Relaxed surfaces of CsSn9S6Se12 (P-3m1)

Miller indices refer to the conventional cell with roughly a = 11.3 Å, c = 8.3 Å. A slab's termination, or an adsorbate's site, needn't be the most stable one. Unless it was free, the lattice is the bulk crystal's, which may come from another functional.

A (0001) slab (4 Cs, 24 S, 48 Se and 36 Sn atoms), relaxed in r2SCAN+rVV10:
112
Lattice="11.3364 0 0 0 19.6352 0 0 0 32.9483" pbc="T T F"
Cs 0 -0.001 8.236
Se 0 4.318 10.742
Se 1.913 7.648 10.713
Se 9.423 7.648 10.713
Se 0 10.936 10.73
Se 5.668 14.159 10.738
Se 5.668 1.09 10.78
Se 3.789 4.343 10.752
Se 7.548 4.343 10.752
S 5.668 7.645 10.846
S 3.787 10.91 10.849
S 7.549 10.91 10.849
Se 1.875 14.187 10.759
Se 9.461 14.187 10.759
Se 3.746 17.474 10.767
Se 7.591 17.474 10.767
S 1.867 1.07 10.924
S 9.469 1.07 10.924
S 0 17.481 10.927
Sn 5.668 9.818 12.218
Sn 0 6.564 12.324
Sn 3.798 6.569 12.303
Sn 7.538 6.569 12.303
Sn 1.911 9.828 12.295
Sn 9.426 9.828 12.295
Sn 3.785 13.058 12.316
Sn 7.551 13.058 12.316
Sn 0 0 12.366
Sn 1.887 3.28 12.356
Sn 5.668 3.277 12.381
Sn 9.449 3.28 12.356
Sn 0 13.085 12.369
Sn 5.668 16.343 12.366
Sn 1.892 16.358 12.37
Sn 9.445 16.358 12.37
Sn 3.775 19.629 12.377
Sn 7.562 19.629 12.377
S 3.807 8.748 13.71
S 7.529 8.748 13.71
S 5.668 11.954 13.724
S 0 2.167 13.778
S 1.867 18.553 13.792
S 9.47 18.553 13.792
Se 1.893 5.48 13.922
Se 5.668 5.516 13.937
Se 9.443 5.48 13.922
Se 0 8.743 13.901
Se 1.933 11.968 13.937
Se 9.404 11.968 13.937
Se 3.783 15.246 13.949
Se 7.553 15.246 13.949
Se 3.734 2.161 13.968
Se 7.602 2.161 13.968
Se 0 15.311 13.969
Se 5.668 18.529 13.969
Cs 5.668 9.79 16.433
Cs 0 0.028 16.515
Se 5.668 1.074 19.047
Se 0 4.301 19.012
Se 3.775 4.337 19.027
Se 7.562 4.337 19.027
Se 1.934 7.656 18.98
Se 9.402 7.656 18.98
Se 0 10.924 18.979
Se 5.668 14.142 18.98
Se 1.885 14.207 18.999
Se 9.451 14.207 18.999
Se 3.736 17.485 19.012
Se 7.601 17.485 19.012
S 1.861 1.069 19.238
S 9.476 1.069 19.238
S 5.668 7.651 19.171
S 3.801 10.9 19.156
S 7.535 10.9 19.156
S 0 17.499 19.224
Sn 1.87 3.249 20.646
Sn 9.466 3.249 20.646
Sn 5.668 3.253 20.624
Sn 0 6.541 20.567
Sn 3.781 6.538 20.593
Sn 7.556 6.538 20.593
Sn 1.894 9.823 20.571
Sn 5.668 9.818 20.582
Sn 9.443 9.823 20.571
Sn 0 13.11 20.582
Sn 3.777 13.095 20.578
Sn 7.56 13.095 20.578
Sn 1.883 16.395 20.632
Sn 5.668 16.367 20.579
Sn 9.454 16.395 20.632
Sn 0 0 20.731
Sn 3.758 19.625 20.653
Sn 7.579 19.625 20.653
S 3.801 8.747 22.025
S 7.535 8.747 22.025
S 5.668 11.972 22.021
S 0 2.173 22.103
S 1.881 18.543 22.099
S 9.455 18.543 22.099
Se 3.755 2.17 22.235
Se 7.581 2.17 22.235
Se 1.879 5.474 22.196
Se 5.668 5.499 22.206
Se 9.457 5.474 22.196
Se 0 8.728 22.168
Se 1.923 11.979 22.181
Se 9.414 11.979 22.181
Se 0 15.293 22.21
Se 3.793 15.266 22.189
Se 7.543 15.266 22.189
Se 5.668 18.517 22.218
Cs 5.668 9.819 24.712

A (10-10) slab (2 Cs, 12 S, 24 Se and 18 Sn atoms), relaxed in r2SCAN+rVV10:
56
Lattice="8.2842 0 0 0 11.3364 0 0 0 34.9207" pbc="T T F"
Se 7.435 5.668 7.777
Se 7.074 1.925 7.878
Se 7.074 9.411 7.878
Sn 8.039 0 9.287
Sn 8.149 3.769 9.358
Sn 8.149 7.567 9.358
Se 1.549 1.909 10.333
Se 1.549 9.427 10.333
S 1.414 5.668 10.481
Se 6.612 0 11.476
S 6.796 3.808 11.479
S 6.796 7.529 11.479
Sn 8.272 1.894 12.551
Sn 0.007 5.668 12.575
Sn 8.272 9.443 12.551
Cs 4.112 5.668 12.664
Se 1.586 0 13.596
S 1.408 3.776 13.63
S 1.408 7.56 13.63
Se 6.656 1.944 14.698
S 6.859 5.668 14.714
Se 6.656 9.392 14.698
Sn 8.255 0 15.822
Sn 8.279 3.777 15.833
Sn 8.279 7.559 15.833
Se 1.601 1.887 16.904
Se 1.619 5.668 16.853
Se 1.601 9.45 16.904
Se 6.683 3.782 18.016
Se 6.683 7.555 18.016
Se 6.666 0 18.067
Sn 0.005 1.891 19.088
Sn 0.03 5.668 19.099
Sn 0.005 9.445 19.088
S 1.425 0 20.206
Se 1.628 3.724 20.222
Se 1.628 7.612 20.222
S 6.876 1.892 21.291
Se 6.698 5.668 21.325
S 6.876 9.444 21.291
Cs 4.172 0 22.257
Sn 8.277 0 22.346
Sn 0.012 3.774 22.37
Sn 0.012 7.562 22.37
S 1.488 1.86 23.441
Se 1.672 5.668 23.445
S 1.488 9.476 23.441
S 6.871 0 24.44
Se 6.735 3.759 24.588
Se 6.735 7.578 24.588
Sn 0.136 1.899 25.563
Sn 0.245 5.668 25.634
Sn 0.136 9.437 25.563
Se 1.21 3.743 27.042
Se 1.21 7.594 27.042
Se 0.849 0 27.143

A (12-32) slab (4 Cs, 24 S, 48 Se and 36 Sn atoms), relaxed in r2SCAN+rVV10 with the first 44 atoms held:
112
Lattice="14.0407 0 0 -4.2652 23.759 0 0 0 27.283" pbc="T T F"
S 0.842 2.432 11.621
S 8.797 10.374 11.591
Se 2.776 18.37 11.721
Sn 0 0 11.884
Sn 7.941 7.923 11.88
Cs -2.133 11.879 11.884
Sn 1.835 15.836 11.888
Se 7 5.389 12.047
S 8.934 21.327 12.148
S 0.979 13.385 12.178
S -1.915 22.895 12.532
Se 10.413 7.159 12.624
Se 4.279 15.035 12.682
Sn 9.472 4.594 12.815
Sn 3.358 12.509 12.808
Sn -2.742 20.431 12.804
Se 8.523 2.062 12.967
Se 2.382 10.005 12.968
Se 10.357 17.898 12.972
Se 11.97 3.757 13.565
Se 5.829 11.7 13.565
Se -0.27 19.623 13.561
Sn 10.994 1.254 13.724
Sn 4.88 9.169 13.718
Sn -1.212 17.09 13.728
Se 3.939 6.603 13.908
Se 5.808 22.486 13.85
S -2.039 14.627 14
S 13.373 0.378 14.355
S 1.153 16.194 14.385
Se 7.352 8.374 14.485
Cs 2.444 1.883 14.648
Sn 0.311 13.762 14.648
Sn 8.252 21.685 14.644
Sn 6.411 5.84 14.652
Se 7.311 19.151 14.811
S 5.555 3.388 14.941
S -0.53 11.331 14.911
S 2.662 12.898 15.296
Se 8.855 5.039 15.446
Se -3.317 20.922 15.388
Sn 7.934 2.512 15.572
Sn 1.835 10.435 15.568
Sn 9.784 18.356 15.579
Sn 0.04 5.214 7.871
Sn 8.062 13.001 7.941
Sn 1.839 21.061 7.909
Se 13.103 2.667 8.298
Se 0.886 18.548 8.296
S 7.071 10.646 8.432
S 4.116 20.068 8.351
Se 2.432 4.323 8.497
S 10.312 12.02 8.497
Se 3.779 0.862 8.947
Se 5.734 16.844 9.09
Sn 1.494 2.064 9.208
S 11.677 8.854 9.177
Sn 9.404 9.881 9.214
Sn 3.355 17.897 9.209
Se 2.416 15.329 9.305
Cs 7.01 21.646 9.303
S 8.544 7.47 9.408
S -3.73 23.311 9.465
Se 10.049 4.207 10.096
Sn 10.967 6.73 10.14
Se 3.977 12.119 10.134
Se -2.2 20.02 10.125
Sn -1.293 22.518 10.135
Sn 4.917 14.652 10.173
Se -0.584 5.833 10.513
Se 7.406 13.715 10.573
Se 1.227 21.671 10.569
Sn 12.485 3.327 10.895
Sn 6.409 11.239 10.899
Sn 0.29 19.166 10.903
Se 5.472 8.723 11.124
Se -0.653 16.611 11.158
S 11.667 0.853 11.251
Se 0.847 7.852 15.741
Se 8.83 15.709 15.783
Se 2.616 23.745 15.819
Se 10.386 1.694 16.314
Se 4.29 9.614 16.303
Se -1.665 17.481 16.325
Sn 3.353 7.019 16.584
Sn 11.347 14.984 16.636
Sn 5.179 22.876 16.647
Se 10.339 12.605 16.92
S 2.559 4.681 16.968
S -0.277 14.122 17.12
Se 4.198 20.451 17.146
S 5.788 6.238 17.157
Sn -1.369 11.674 17.23
Se 7.672 22.086 17.242
Sn 4.838 3.884 17.261
Sn 6.567 19.535 17.254
Cs 2.117 17.25 17.508
S 5.638 17.205 17.819
Se 11.605 9.31 17.856
Sn 6.08 0.813 18.131
S 3.855 1.694 18.05
S 7.156 3.015 18.121
Sn -0.076 8.532 18.063
Sn 7.906 16.454 18.077
Se 1.046 10.871 18.23
Se 8.866 18.819 18.394
Se 3.072 7.795 19.126
Se 11.026 15.792 19.185
Se 4.9 23.736 19.182
Se 0.993 6.93 19.699
Se 8.959 14.894 19.773
Se 2.788 22.998 19.833

A (01-11) slab (2 Cs, 12 S, 24 Se and 18 Sn atoms), relaxed in r2SCAN+rVV10 with the first 19 atoms held:
56
Lattice="11.3364 0 0 -5.6682 12.8457 0 0 0 28.0008" pbc="T T F"
Se 5.668 3.477 12.452
S 1.869 3.598 12.571
S 9.467 3.598 12.571
Sn 0 5.342 12.966
Sn 3.773 5.342 12.966
Sn 7.563 5.342 12.966
S -1.869 7.087 13.36
S 1.869 7.087 13.36
Se 5.668 7.208 13.479
Se 0 1.006 14.521
Se 3.782 0.98 14.559
Se 7.554 0.98 14.559
Sn 1.887 2.845 15.073
Sn 9.45 2.845 15.073
Sn 5.668 2.85 15.087
S 0 4.613 15.448
Se 3.739 4.729 15.587
Se 7.597 4.729 15.587
Cs 0 8.014 16.131
Se -1.86 8.642 8.295
Se 1.86 8.642 8.295
Se 5.668 8.654 8.258
S 5.668 12.117 8.822
Se -1.937 12.287 8.754
Se 1.937 12.287 8.754
Sn -3.785 10.494 9.01
Sn 0 10.545 9.015
Sn 3.785 10.494 9.01
Cs 0 2.545 9.748
Se 3.745 6.015 10.329
Se 7.591 6.015 10.329
S 0 6.095 10.474
Sn -1.876 7.859 10.877
Sn 1.876 7.859 10.877
Sn 5.668 7.864 10.872
Se -3.772 9.737 11.512
Se 0 9.728 11.53
Se 3.772 9.737 11.512
Se -3.738 11.27 16.518
Se 3.738 11.27 16.518
S 0 11.431 16.674
Sn 0 0.29 17.148
Sn 3.773 0.337 17.18
Sn 7.563 0.337 17.18
Se 1.867 2.146 17.714
Se 5.668 2.149 17.74
Se 9.47 2.146 17.714
Sn -3.748 10.507 19.013
Sn 3.748 10.507 19.013
Sn 0 10.695 19.069
Se 5.668 8.745 19.235
S -1.798 8.973 19.218
S 1.798 8.973 19.218
S -1.903 12.369 19.626
S 1.903 12.369 19.626
Se 5.668 12.357 19.742

A (03-31) slab (4 Cs, 24 S, 48 Se and 36 Sn atoms), relaxed in r2SCAN+rVV10 with the first 29 atoms held:
112
Lattice="11.3364 0 0 -5.6682 26.7214 0 0 0 29.4607" pbc="T T F"
Cs 0 3.852 13.182
S 0 0.534 14.191
S -1.869 9.428 14.224
S 1.869 9.428 14.224
Se 3.739 0.702 14.259
Se 7.597 0.702 14.259
Se 5.668 9.591 14.272
Se -3.782 18.496 14.277
Se 0 18.491 14.323
Se 3.782 18.496 14.277
Sn 0 7.705 14.704
Sn 3.773 7.705 14.704
Sn 7.563 7.705 14.704
Sn -1.887 16.61 14.708
Sn 1.887 16.61 14.708
Sn 5.668 16.599 14.699
Sn -3.781 25.521 14.7
Sn 0 25.532 14.709
Sn 3.781 25.521 14.7
Se 5.668 5.819 15.136
Se 3.739 14.707 15.149
Se 7.597 14.707 15.149
Se -1.886 23.635 15.13
Se 1.886 23.635 15.13
Se 5.668 23.64 15.085
S 1.869 5.982 15.183
S 9.467 5.982 15.183
S 0 14.876 15.216
Cs 0 11.557 16.226
Se 0 2.38 7.472
Se 3.733 2.719 7.718
Se 7.604 2.719 7.718
Sn 1.898 1.166 8.713
Sn 9.439 1.166 8.713
Sn 5.668 1.331 8.696
Se -1.899 25.989 9.029
Se 1.899 25.989 9.029
S 5.668 26.024 9.225
Cs 5.668 22.551 10.334
Se 0 10.282 10.612
Se -1.938 19.274 10.633
Se 1.938 19.274 10.633
Se 3.753 10.45 10.72
Se 7.584 10.45 10.72
S 5.668 19.148 10.747
S 1.849 1.701 11.174
S 9.488 1.701 11.174
Se 5.668 1.888 11.25
Sn -1.9 8.955 11.739
Sn 1.9 8.955 11.739
Sn 5.668 9.022 11.695
Sn 3.789 17.838 11.733
Sn 7.547 17.838 11.733
Sn 0 17.895 11.729
Sn 5.668 26.637 11.672
Sn -1.894 26.675 11.663
Sn 1.894 26.675 11.663
Se 3.737 6.978 12.118
Se 7.599 6.978 12.118
Se -1.863 15.903 12.096
Se 1.863 15.903 12.096
Se 5.668 15.883 12.051
Se 0 24.808 12.067
S 0 7.116 12.244
S -3.792 24.953 12.151
S 3.792 24.953 12.151
S 0 8.293 17.164
Se 3.738 8.431 17.29
Se 7.599 8.431 17.29
S -1.866 17.174 17.265
S 1.866 17.174 17.265
Se 5.668 17.327 17.339
Se -3.793 26.199 17.333
Se 3.793 26.199 17.333
Se 0 26.208 17.354
Sn 5.668 6.387 17.713
Sn 1.9 6.454 17.67
Sn 9.437 6.454 17.67
Sn 0 15.465 17.735
Sn -1.893 24.348 17.741
Sn 1.893 24.348 17.741
Sn 5.668 24.302 17.742
Sn 3.772 15.452 17.751
Sn 7.565 15.452 17.751
Se 5.668 13.511 18.126
Se -3.731 22.366 18.117
Se 3.731 22.366 18.117
S -1.864 13.678 18.189
S 1.864 13.678 18.189
S 0 22.573 18.181
Se 3.753 4.959 18.688
Se 7.584 4.959 18.688
Se 0 5.127 18.796
Cs 0 19.341 19.553
S 0 15.977 20.21
S -1.904 24.871 20.268
S 1.904 24.871 20.268
Se 3.753 16.078 20.382
Se 7.584 16.078 20.382
Se 5.668 24.915 20.393
Sn 0 23.153 20.62
Sn 5.668 14.024 20.689
Sn -1.901 14.126 20.665
Sn 1.901 14.126 20.665
Sn -3.749 22.952 20.663
Sn 3.749 22.952 20.663
S -1.798 21.739 21.625
S 1.798 21.739 21.625
Se 3.75 12.601 21.654
Se 7.587 12.601 21.654
Se 5.668 21.516 21.713
Se 0 12.834 21.825

A (02-21) slab (3 Cs, 18 S, 36 Se and 27 Sn atoms), relaxed in r2SCAN+rVV10 with the first 28 atoms held:
84
Lattice="11.3364 0 0 -5.6682 19.2586 0 0 0 27.9661" pbc="T T F"
S -1.869 8.904 12.413
S 1.869 8.904 12.413
Se 5.668 9.058 12.486
Sn 0 7.127 12.614
Sn 3.773 7.127 12.614
Sn 7.563 7.127 12.614
Se 5.668 5.196 12.742
S 1.869 5.35 12.815
S 9.467 5.35 12.815
Se 0 17.838 13.942
Se -3.782 17.85 13.898
Se 3.782 17.85 13.898
Sn -1.887 15.92 14.026
Sn 1.887 15.92 14.026
Sn 5.668 15.91 14.015
Se -3.739 13.971 14.16
Se 3.739 13.971 14.16
S 0 14.127 14.254
Cs 0 10.69 14.726
S 0 7.254 15.198
Se 3.739 7.41 15.291
Se 7.597 7.41 15.291
Sn 1.887 5.461 15.426
Sn 5.668 5.471 15.437
Sn 9.45 5.461 15.426
Se 0 3.543 15.509
Se 3.782 3.531 15.553
Se 7.554 3.531 15.553
Se 5.668 1.736 7.743
S 1.798 1.506 7.801
S 9.538 1.506 7.801
Se 0 17.428 8.501
Sn 3.749 0.151 8.551
Sn 7.588 0.151 8.551
S -3.764 17.452 8.63
S 3.764 17.452 8.63
Sn 5.668 19.206 8.56
Se 0 10.318 8.98
Se 3.754 10.487 9.147
Se 7.583 10.487 9.147
Se 3.751 6.852 9.915
Se 7.586 6.852 9.915
Sn -1.9 8.833 9.886
Sn 1.9 8.833 9.886
Sn 5.668 8.915 9.867
S 0 6.948 10.081
Cs 0 3.531 10.255
S 0 0.122 11.061
Se 3.731 0.318 11.157
Se 7.606 0.318 11.157
Sn -3.775 17.559 11.208
Sn 0 17.606 11.214
Sn 3.775 17.559 11.208
Se -1.874 15.668 11.317
Se 1.874 15.668 11.317
Se 5.668 15.662 11.294
S -1.877 16.069 16.637
S 1.877 16.069 16.637
Se 5.668 16.197 16.743
Sn -3.775 14.29 16.841
Sn 0 14.33 16.838
Sn 3.775 14.29 16.841
Se 5.668 12.312 16.922
S -1.85 12.486 17.032
S 1.85 12.486 17.032
Se 1.864 5.745 18.115
Se 9.472 5.745 18.115
Sn 0 3.72 18.164
Sn 3.789 3.773 18.169
Sn 7.547 3.773 18.169
Se 5.668 5.755 18.166
Cs 0 18.147 18.809
S 5.668 2.32 18.931
Se 1.936 2.185 19.031
Se 9.4 2.185 19.031
S 0 14.523 19.353
Sn 5.668 12.424 19.532
Sn -1.898 12.596 19.546
Sn 1.898 12.596 19.546
Se -3.772 14.52 19.551
Se 3.772 14.52 19.551
Se 3.731 10.892 20.259
Se 7.605 10.892 20.259
Se 0 11.191 20.565

A (11-21) slab (3 Cs, 18 S, 36 Se and 27 Sn atoms), relaxed in r2SCAN+rVV10 with the first 28 atoms held:
84
Lattice="14.0407 0 0 0.3113 14.0372 0 0 0 29.7661" pbc="T T F"
Sn 4.896 0.211 12.884
Sn 0.303 4.874 12.868
Sn 9.775 9.561 12.876
Se 4.258 11.796 13.531
Se 13.403 2.396 13.56
S 8.934 7.229 13.613
S 12.126 8.841 13.681
Se 2.776 4.246 13.777
Se 7.705 13.576 13.784
Sn 1.835 1.794 14.439
Sn 11.299 6.48 14.433
Sn 6.729 11.152 14.433
Se 10.357 4.029 15.096
Se 5.808 8.7 15.054
S 9.108 10.418 15.224
Cs 12.219 11.951 15.215
S 1.29 13.485 15.206
Se 13.77 5.837 15.334
Se 4.279 1.165 15.376
Sn 12.829 3.386 15.997
Sn 8.252 8.071 15.99
Sn 3.669 12.75 15.997
Se 2.693 10.327 16.646
S 12.001 1.024 16.748
Se 7.311 5.62 16.653
S 1.153 2.637 16.817
Se 10.724 7.469 16.87
Se 6.141 12.107 16.898
Sn 4.773 4.446 8.028
Sn 0.374 9.348 8.02
Sn 9.77 13.943 7.96
Se 2.793 8.308 8.465
Se 12.22 13.119 8.547
S 7.153 3.692 8.552
Se 13.376 6.991 8.867
Se 8.866 11.538 8.906
S 4.033 2.227 9.057
Sn 1.847 6.488 9.925
Sn 11.345 11.2 9.95
Sn 6.465 1.849 9.975
Se 0.979 3.998 10.295
Se 5.863 13.375 10.319
S 4.216 5.547 10.424
Se 8.944 0.989 10.476
Cs 7.522 6.697 10.505
S 10.471 8.762 10.508
Se 13.796 10.362 10.582
Sn 3.369 3.292 11.308
Sn 12.807 7.987 11.3
Sn 8.242 12.639 11.295
Se 2.421 0.868 11.968
Se 11.837 5.564 11.971
S 7.435 10.267 12.065
S 10.624 11.957 12.208
Se 5.859 2.772 12.311
Se 1.261 7.396 12.283
Sn 0.342 0.355 17.541
Sn 5.214 9.654 17.512
Sn 9.795 4.961 17.565
S 13.943 11.97 18.001
Se 8.948 2.296 18.097
Se 4.005 7.093 18.174
S 3.037 13.683 18.338
Se 12.258 4.242 18.483
Se 7.596 8.834 18.545
Sn 6.509 6.381 19.142
Sn 2.192 11.413 19.108
Sn 11.379 1.668 19.241
S 5.622 3.99 19.536
Se 0.483 8.786 19.557
S 13.763 1.063 19.859
Cs 1.968 4.161 19.865
Se 8.946 5.687 20.139
Se 10.823 13.285 20.057
Sn 7.836 3.348 20.159
Se 4.512 10.613 20.177
Sn 13.14 12.356 20.298
Se 12.57 9.671 20.395
Sn 3.874 8.161 20.505
S 1.601 7.878 21.334
S 5.724 7.087 21.497
Se 1.338 12.085 21.49
Se 10.9 2.837 21.595
Se 8.786 2.034 22.12
